Relaxed structures: Fm-3m CdO(100) on Fd-3m Y2Ti2O7(100)

5 cells of CdO(100) on 1 of Y2Ti2O7(100), with [031] along [011]; the film is strained by −4.2% and −4.2% in the plane and +4.9% along its normal. The learned potential PET-MAD placed the film on the substrate, for up to three pairs of terminations. DFT then relaxed up to 6 Å on each side of the interface, with the rest of the substrate held and the rest of the film rigid, and the same atoms of each slab alone.

The interface (50 Cd, 106 O, 16 Ti and 16 Y atoms), relaxed in r2SCAN+rVV10:
188
Lattice="7.1271 0 0 0 7.1271 0 0 0 60.48" pbc="T T F"
O 1.925 5.839 7.507
Y 2.168 3.989 8.76
Ti 1.789 7.102 8.761
O 2.769 1.557 9.246
O 0.155 0.417 9.372
O 0.303 3.689 9.669
O 4.84 6.044 9.809
O 2.008 5.826 10.038
O 3.584 3.689 10.398
Y 6.817 5.609 10.643
Ti 3.458 1.916 11.03
Y 7.096 2.03 11.039
Ti 3.726 5.542 11.081
O 3.562 0.151 11.944
O 5.071 2.2 12.018
O 2.003 2.161 12.067
O 7.112 0.076 12.194
O 5.132 5.122 12.266
O 2.234 5.06 12.415
O 7.118 3.546 12.83
Y 5.387 0.023 13.534
Ti 5.38 3.6 13.541
Ti 1.793 3.687 13.516
Y 1.768 7.095 13.476
O 3.564 3.564 14.32
O 3.564 0 14.774
O 1.461 2.103 14.774
O 5.666 2.103 14.774
O 1.461 5.024 14.774
O 5.666 5.024 14.774
O 0 0 15.228
Ti 0 1.782 16.034
Y 3.564 1.782 16.034
Ti 0 5.345 16.034
Y 3.564 5.345 16.034
O 0 3.564 16.84
O 1.461 1.461 17.294
O 5.666 1.461 17.294
O 3.564 3.564 17.294
O 1.461 5.666 17.294
O 5.666 5.666 17.294
O 3.564 0 17.748
Ti 1.782 0 18.554
Ti 5.345 0 18.554
Y 1.782 3.564 18.554
Y 5.345 3.564 18.554
O 0 0 19.36
O 2.103 1.461 19.814
O 5.024 1.461 19.814
O 0 3.564 19.814
O 2.103 5.666 19.814
O 5.024 5.666 19.814
O 3.564 3.564 20.268
Y 0 1.782 21.074
Ti 3.564 1.782 21.074
Y 0 5.345 21.074
Ti 3.564 5.345 21.074
O 3.564 0 21.88
O 0 0 22.334
O 2.103 2.103 22.334
O 5.024 2.103 22.334
O 2.103 5.024 22.334
O 5.024 5.024 22.334
O 0 3.564 22.788
Y 1.822 0.067 23.571
Y 5.352 0.099 23.64
Ti 5.357 3.458 23.581
Ti 1.778 3.551 23.57
O 3.552 3.57 24.214
O 5.78 2.12 24.789
O 3.566 0.048 24.87
O 1.546 2.063 24.901
O 5.584 5.051 24.929
O 1.457 4.979 24.986
O 0.044 7.065 25.241
Y 3.497 5.159 25.854
Ti 6.979 5.297 26.041
Ti 0.152 1.659 26.164
Y 3.315 1.645 26.463
O 0.005 3.535 26.718
O 3.824 3.614 27.224
O 5.72 1.254 27.266
O 1.369 1.276 27.488
O 3.453 6.602 27.572
O 6.144 5.69 27.737
Y 5.594 3.331 28.293
Ti 4.929 7.067 28.42
O 4.078 1.592 28.968
Cd 2.083 0.697 29.633
O 4.763 6.573 30.271
O 5.911 3.869 30.478
O 0.145 1.196 30.729
O 1.741 5.614 30.748
Cd 3.745 4.715 30.843
Cd 6.794 6.084 30.788
Cd 0.913 3.328 30.876
Cd 5.014 1.736 30.999
O 2.95 2.677 31.129
Cd 0.295 1.156 33.125
Cd 1.662 5.496 33.194
O 6.595 6.16 33.167
O 5.241 1.853 33.262
Cd 3.026 2.593 33.35
O 0.869 3.371 33.289
Cd 5.901 4.017 33.333
O 3.817 4.758 33.255
Cd 4.483 6.878 33.369
O 2.382 0.444 33.458
Cd 2.354 0.462 35.741
O 0.216 1.175 35.741
Cd 5.205 1.887 35.741
O 3.067 2.6 35.741
Cd 0.929 3.313 35.741
O 5.918 4.026 35.741
Cd 3.78 4.738 35.741
O 1.642 5.451 35.741
Cd 6.631 6.164 35.741
O 4.492 6.876 35.741
O 2.354 0.462 38.21
Cd 0.216 1.175 38.21
O 5.205 1.887 38.21
Cd 3.067 2.6 38.21
O 0.929 3.313 38.21
Cd 5.918 4.026 38.21
O 3.78 4.738 38.21
Cd 1.642 5.451 38.21
O 6.631 6.164 38.21
Cd 4.492 6.876 38.21
Cd 2.354 0.462 40.679
O 0.216 1.175 40.679
Cd 5.205 1.887 40.679
O 3.067 2.6 40.679
Cd 0.929 3.313 40.679
O 5.918 4.026 40.679
Cd 3.78 4.738 40.679
O 1.642 5.451 40.679
Cd 6.631 6.164 40.679
O 4.492 6.876 40.679
O 2.354 0.462 43.148
Cd 0.216 1.175 43.148
O 5.205 1.887 43.148
Cd 3.067 2.6 43.148
O 0.929 3.313 43.148
Cd 5.918 4.026 43.148
O 3.78 4.738 43.148
Cd 1.642 5.451 43.148
O 6.631 6.164 43.148
Cd 4.492 6.876 43.148
Cd 2.354 0.462 45.617
O 0.216 1.175 45.617
Cd 5.205 1.887 45.617
O 3.067 2.6 45.617
Cd 0.929 3.313 45.617
O 5.918 4.026 45.617
Cd 3.78 4.738 45.617
O 1.642 5.451 45.617
Cd 6.631 6.164 45.617
O 4.492 6.876 45.617
O 2.354 0.462 48.086
Cd 0.216 1.175 48.086
O 5.205 1.887 48.086
Cd 3.067 2.6 48.086
O 0.929 3.313 48.086
Cd 5.918 4.026 48.086
O 3.78 4.738 48.086
Cd 1.642 5.451 48.086
O 6.631 6.164 48.086
Cd 4.492 6.876 48.086
Cd 2.355 0.461 50.532
O 0.217 1.175 50.516
Cd 5.205 1.887 50.532
O 3.068 2.6 50.516
Cd 0.929 3.312 50.532
O 5.918 4.026 50.516
Cd 3.78 4.737 50.532
O 1.642 5.451 50.516
Cd 6.631 6.163 50.532
O 4.493 6.876 50.516
O 2.353 0.46 52.953
Cd 0.216 1.173 52.962
O 5.204 1.886 52.953
Cd 3.067 2.598 52.962
O 0.928 3.311 52.953
Cd 5.918 4.023 52.962
O 3.779 4.737 52.953
Cd 1.642 5.449 52.962
O 6.63 6.162 52.953
Cd 4.493 6.874 52.962

The strained slab of Fm-3m CdO(100) alone (50 Cd and 50 O atoms), relaxed in r2SCAN+rVV10:
100
Lattice="7.1271 0 0 0 7.1271 0 0 0 35.84" pbc="T T F"
Cd 2.354 0.46 6.88
O 0.216 1.173 6.871
Cd 5.205 1.885 6.88
O 3.067 2.598 6.87
Cd 0.928 3.311 6.88
O 5.918 4.024 6.87
Cd 3.779 4.736 6.88
O 1.641 5.449 6.87
Cd 6.63 6.162 6.88
O 4.492 6.875 6.871
O 2.354 0.46 9.303
Cd 0.215 1.173 9.308
O 5.204 1.886 9.303
Cd 3.066 2.598 9.308
O 0.928 3.311 9.303
Cd 5.917 4.024 9.308
O 3.779 4.737 9.303
Cd 1.641 5.449 9.308
O 6.63 6.162 9.303
Cd 4.492 6.875 9.308
Cd 2.354 0.461 11.747
O 0.215 1.173 11.747
Cd 5.204 1.886 11.747
O 3.066 2.599 11.747
Cd 0.928 3.312 11.747
O 5.917 4.024 11.747
Cd 3.779 4.737 11.747
O 1.641 5.45 11.747
Cd 6.63 6.162 11.747
O 4.492 6.875 11.747
O 2.354 0.461 14.216
Cd 0.215 1.173 14.216
O 5.204 1.886 14.216
Cd 3.066 2.599 14.216
O 0.928 3.312 14.216
Cd 5.917 4.024 14.216
O 3.779 4.737 14.216
Cd 1.641 5.45 14.216
O 6.63 6.162 14.216
Cd 4.492 6.875 14.216
Cd 2.354 0.461 16.685
O 0.215 1.173 16.685
Cd 5.204 1.886 16.685
O 3.066 2.599 16.685
Cd 0.928 3.312 16.685
O 5.917 4.024 16.685
Cd 3.779 4.737 16.685
O 1.641 5.45 16.685
Cd 6.63 6.162 16.685
O 4.492 6.875 16.685
O 2.354 0.461 19.154
Cd 0.215 1.173 19.154
O 5.204 1.886 19.154
Cd 3.066 2.599 19.154
O 0.928 3.312 19.154
Cd 5.917 4.024 19.154
O 3.779 4.737 19.154
Cd 1.641 5.45 19.154
O 6.63 6.162 19.154
Cd 4.492 6.875 19.154
Cd 2.354 0.461 21.623
O 0.215 1.173 21.623
Cd 5.204 1.886 21.623
O 3.066 2.599 21.623
Cd 0.928 3.312 21.623
O 5.917 4.024 21.623
Cd 3.779 4.737 21.623
O 1.641 5.45 21.623
Cd 6.63 6.162 21.623
O 4.492 6.875 21.623
O 2.354 0.461 24.092
Cd 0.215 1.173 24.092
O 5.204 1.886 24.092
Cd 3.066 2.599 24.092
O 0.928 3.312 24.092
Cd 5.917 4.024 24.092
O 3.779 4.737 24.092
Cd 1.641 5.45 24.092
O 6.63 6.162 24.092
Cd 4.492 6.875 24.092
Cd 2.354 0.46 26.538
O 0.216 1.173 26.522
Cd 5.205 1.885 26.538
O 3.067 2.599 26.522
Cd 0.928 3.311 26.538
O 5.918 4.024 26.522
Cd 3.779 4.736 26.538
O 1.641 5.45 26.522
Cd 6.63 6.161 26.538
O 4.492 6.875 26.522
O 2.352 0.459 28.959
Cd 0.216 1.171 28.968
O 5.203 1.884 28.959
Cd 3.067 2.597 28.968
O 0.927 3.31 28.959
Cd 5.917 4.022 28.968
O 3.778 4.735 28.959
Cd 1.641 5.448 28.968
O 6.629 6.161 28.959
Cd 4.492 6.873 28.968

The interface (50 Cd, 106 O, 16 Ti and 16 Y atoms), relaxed in r2SCAN+rVV10:
188
Lattice="7.1271 0 0 0 7.1271 0 0 0 60.48" pbc="T T F"
O 1.437 1.555 7.083
O 1.432 5.567 7.087
Y 1.88 3.56 8.008
Ti 1.342 7.125 7.997
O 6.942 0.001 9.129
O 0.252 3.563 9.338
O 2.249 1.294 9.412
O 2.248 5.834 9.415
O 3.549 3.562 9.828
Y 0.084 1.777 10.512
Y 0.085 5.354 10.51
Ti 3.37 1.833 10.689
Ti 3.372 5.287 10.687
O 3.602 0 11.461
O 5.123 2.097 11.647
O 5.124 5.031 11.646
O 0.037 -0.001 11.878
O 2.043 2.11 11.882
O 2.044 5.018 11.883
O 0.022 3.562 12.405
Y 5.338 0.001 13.018
Ti 5.426 3.565 12.993
Y 1.76 0 13.126
Ti 1.798 3.564 13.234
O 3.564 3.564 13.898
O 3.564 0 14.352
O 1.461 2.103 14.352
O 5.666 2.103 14.352
O 1.461 5.024 14.352
O 5.666 5.024 14.352
O 0 0 14.806
Ti 0 1.782 15.612
Y 3.564 1.782 15.612
Ti 0 5.345 15.612
Y 3.564 5.345 15.612
O 0 3.564 16.418
O 1.461 1.461 16.872
O 5.666 1.461 16.872
O 3.564 3.564 16.872
O 1.461 5.666 16.872
O 5.666 5.666 16.872
O 3.564 0 17.326
Ti 1.782 0 18.132
Ti 5.345 0 18.132
Y 1.782 3.564 18.132
Y 5.345 3.564 18.132
O 0 0 18.938
O 2.103 1.461 19.392
O 5.024 1.461 19.392
O 0 3.564 19.392
O 2.103 5.666 19.392
O 5.024 5.666 19.392
O 3.564 3.564 19.845
Y 0 1.782 20.651
Ti 3.564 1.782 20.651
Y 0 5.345 20.651
Ti 3.564 5.345 20.651
O 3.564 0 21.457
O 0 0 21.911
O 2.103 2.103 21.911
O 5.024 2.103 21.911
O 2.103 5.024 21.911
O 5.024 5.024 21.911
O 0 3.564 22.365
Ti 5.342 3.561 23.053
Ti 1.824 3.522 23.243
Y 1.787 7.12 23.224
Y 5.336 7.097 23.154
O 3.578 3.559 23.834
O 5.623 2.087 24.355
O 3.602 7.091 24.353
O 5.58 5.003 24.475
O 1.56 2.067 24.56
O 1.543 4.998 24.617
O 0.041 7.086 24.785
Ti 6.944 1.784 25.561
Ti 6.977 5.262 25.626
Y 3.693 1.77 25.719
Y 3.551 5.262 25.694
O 0.015 3.501 26.39
O 5.792 1.248 26.794
O 3.895 3.54 26.86
O 3.39 7.089 27.009
O 6.15 5.816 27.109
Ti 4.861 7.03 28.152
Y 5.581 3.582 28.32
O 4.511 5.476 29.008
O 4.915 1.424 29.112
O 6.35 3.866 30.408
Cd 1.247 3.243 31.248
Cd 4.083 4.709 31.164
Cd 2.727 0.412 31.306
O 0.583 1.086 31.31
Cd 5.545 1.801 31.277
O 1.91 5.408 31.335
Cd 6.932 6.055 31.267
O 3.398 2.604 31.397
O 4.849 6.758 31.555
Cd 0.546 1.092 33.703
O 5.558 1.861 33.704
Cd 3.383 2.544 33.728
O 1.212 3.26 33.685
Cd 1.996 5.382 33.707
O 6.971 6.06 33.732
O 2.678 0.408 33.783
Cd 6.239 3.966 33.834
O 4.132 4.654 33.757
Cd 4.828 6.818 33.801
Cd 2.686 0.397 36.19
O 0.548 1.11 36.19
Cd 5.537 1.822 36.19
O 3.399 2.535 36.19
Cd 1.261 3.248 36.19
O 6.25 3.961 36.19
Cd 4.112 4.673 36.19
O 1.974 5.386 36.19
Cd 6.963 6.099 36.19
O 4.824 6.811 36.19
O 2.686 0.397 38.659
Cd 0.548 1.11 38.659
O 5.537 1.822 38.659
Cd 3.399 2.535 38.659
O 1.261 3.248 38.659
Cd 6.25 3.961 38.659
O 4.112 4.673 38.659
Cd 1.974 5.386 38.659
O 6.963 6.099 38.659
Cd 4.824 6.811 38.659
Cd 2.686 0.397 41.128
O 0.548 1.11 41.128
Cd 5.537 1.822 41.128
O 3.399 2.535 41.128
Cd 1.261 3.248 41.128
O 6.25 3.961 41.128
Cd 4.112 4.673 41.128
O 1.974 5.386 41.128
Cd 6.963 6.099 41.128
O 4.824 6.811 41.128
O 2.686 0.397 43.597
Cd 0.548 1.11 43.597
O 5.537 1.822 43.597
Cd 3.399 2.535 43.597
O 1.261 3.248 43.597
Cd 6.25 3.961 43.597
O 4.112 4.673 43.597
Cd 1.974 5.386 43.597
O 6.963 6.099 43.597
Cd 4.824 6.811 43.597
Cd 2.686 0.397 46.066
O 0.548 1.11 46.066
Cd 5.537 1.822 46.066
O 3.399 2.535 46.066
Cd 1.261 3.248 46.066
O 6.25 3.961 46.066
Cd 4.112 4.673 46.066
O 1.974 5.386 46.066
Cd 6.963 6.099 46.066
O 4.824 6.811 46.066
O 2.686 0.397 48.535
Cd 0.548 1.11 48.535
O 5.537 1.822 48.535
Cd 3.399 2.535 48.535
O 1.261 3.248 48.535
Cd 6.25 3.961 48.535
O 4.112 4.673 48.535
Cd 1.974 5.386 48.535
O 6.963 6.099 48.535
Cd 4.824 6.811 48.535
Cd 2.687 0.396 50.981
O 0.549 1.11 50.965
Cd 5.537 1.821 50.981
O 3.4 2.535 50.965
Cd 1.261 3.247 50.981
O 6.25 3.961 50.965
Cd 4.112 4.672 50.981
O 1.974 5.386 50.965
Cd 6.963 6.098 50.981
O 4.825 6.811 50.965
O 2.685 0.395 53.402
Cd 0.548 1.108 53.411
O 5.536 1.821 53.402
Cd 3.399 2.533 53.411
O 1.26 3.246 53.402
Cd 6.25 3.959 53.411
O 4.111 4.671 53.402
Cd 1.974 5.384 53.411
O 6.961 6.097 53.402
Cd 4.825 6.809 53.411
